Relaxed structures: Ti6IrGe2

One point defect at a time was put into Ti6IrGe2: Ti vacancy (14-fold site); Ge vacancy. The perfect cell has 27 atoms. Its lattice was held, and the atoms relaxed.

Ti6IrGe2 (P-62m), relaxed in r2SCAN+SOC:
{"group": "P-62m", "cell": {"a": 7.24, "c": 3.226}, "sites": [["Ge", "2d", "1/3", "2/3", 0.5], ["Ir", "1a", 0, 0, 0], ["Ti", "3f", 0, 0.5955, 0], ["Ti", "3g", 0, 0.265, 0.5]]}

A neutral Ti vacancy (14-fold site) in Ti6IrGe2 (P-62m), 27-atom cell, relaxed in r2SCAN:
{"group": "Amm2", "cell": {"a": 9.647, "b": 12.56, "c": 7.251}, "sites": [["Ge", "4e", 0.5, 0.1711, 0.5035], ["Ge", "8f", 0.169, 0.1676, 0.4996], ["Ir", "2a", 0, 0, 0.0086], ["Ir", "4c", 0.3463, 0, 0.9731], ["Ti", "2a", 0, 0, 0.4048], ["Ti", "4c", 0.1552, 0, 0.7362], ["Ti", "4c", 0.3402, 0, 0.4182], ["Ti", "4d", 0, 0.2046, 0.7959], ["Ti", "4e", 0.5, 0.13, 0.1424], ["Ti", "8f", 0.1756, 0.1273, 0.1303], ["Ti", "8f", 0.3341, 0.1967, 0.799]]}

A neutral Ti vacancy (14-fold site) in Ti6IrGe2 (P-62m), 27-atom cell, relaxed in PBEsol:
{"group": "Amm2", "cell": {"a": 9.522, "b": 12.49, "c": 7.211}, "sites": [["Ge", "4e", 0.5, 0.1693, 0.5046], ["Ge", "8f", 0.1692, 0.1674, 0.4997], ["Ir", "2a", 0, 0, 0.0049], ["Ir", "4c", 0.3471, 0, 0.9754], ["Ti", "2a", 0, 0, 0.4038], ["Ti", "4c", 0.157, 0, 0.7339], ["Ti", "4c", 0.339, 0, 0.4135], ["Ti", "4d", 0, 0.2042, 0.7962], ["Ti", "4e", 0.5, 0.1324, 0.143], ["Ti", "8f", 0.1749, 0.1286, 0.1312], ["Ti", "8f", 0.3341, 0.1972, 0.8005]]}

A neutral Ti vacancy (14-fold site) in Ti6IrGe2 (P-62m), 27-atom cell, relaxed in r2SCAN+SOC:
{"group": "Amm2", "cell": {"a": 9.678, "b": 12.539, "c": 7.24}, "sites": [["Ge", "4d", 0, 0.1712, 0.4964], ["Ge", "8f", 0.3311, 0.1676, 0.5004], ["Ir", "2b", 0.5, 0, 0.991], ["Ir", "4c", 0.1528, 0, 0.0279], ["Ti", "2b", 0.5, 0, 0.5952], ["Ti", "4c", 0.1596, 0, 0.5813], ["Ti", "4c", 0.3446, 0, 0.2631], ["Ti", "4d", 0, 0.13, 0.8573], ["Ti", "4e", 0.5, 0.2044, 0.204], ["Ti", "8f", 0.1659, 0.1967, 0.201], ["Ti", "8f", 0.3241, 0.127, 0.8701]]}

A neutral Ge vacancy in Ti6IrGe2 (P-62m), 27-atom cell, relaxed in r2SCAN:
{"group": "P-6", "cell": {"a": 7.251, "c": 9.647}, "sites": [["Ge", "1c", "1/3", "2/3", 0], ["Ge", "2h", "1/3", "2/3", 0.345], ["Ge", "2i", "2/3", "1/3", 0.3171], ["Ir", "1b", 0, 0, 0.5], ["Ir", "2g", 0, 0, 0.1543], ["Ti", "3j", 0.2908, 0.0182, 0], ["Ti", "3k", 0.4132, 0.3968, 0.5], ["Ti", "6l", 0.0171, 0.6087, 0.1721], ["Ti", "6l", 0.2631, 0.0034, 0.3297]]}

A neutral Ge vacancy in Ti6IrGe2 (P-62m), 27-atom cell, relaxed in PBEsol:
{"group": "P-6", "cell": {"a": 7.211, "c": 9.522}, "sites": [["Ge", "1c", "1/3", "2/3", 0], ["Ge", "2h", "1/3", "2/3", 0.3455], ["Ge", "2i", "2/3", "1/3", 0.3154], ["Ir", "1b", 0, 0, 0.5], ["Ir", "2g", 0, 0, 0.1537], ["Ti", "3j", 0.2967, 0.0217, 0], ["Ti", "3k", 0.414, 0.3958, 0.5], ["Ti", "6l", 0.019, 0.6118, 0.1719], ["Ti", "6l", 0.2653, 0.0033, 0.3297]]}

A neutral Ge vacancy in Ti6IrGe2 (P-62m), 27-atom cell, relaxed in r2SCAN+SOC:
{"group": "P-6", "cell": {"a": 7.24, "c": 9.678}, "sites": [["Ge", "1c", "1/3", "2/3", 0], ["Ge", "2h", "1/3", "2/3", 0.3448], ["Ge", "2i", "2/3", "1/3", 0.3175], ["Ir", "1b", 0, 0, 0.5], ["Ir", "2g", 0, 0, 0.1534], ["Ti", "3j", 0.2916, 0.0191, 0], ["Ti", "3k", 0.4127, 0.3967, 0.5], ["Ti", "6l", 0.0173, 0.609, 0.1722], ["Ti", "6l", 0.2624, 0.0033, 0.3297]]}
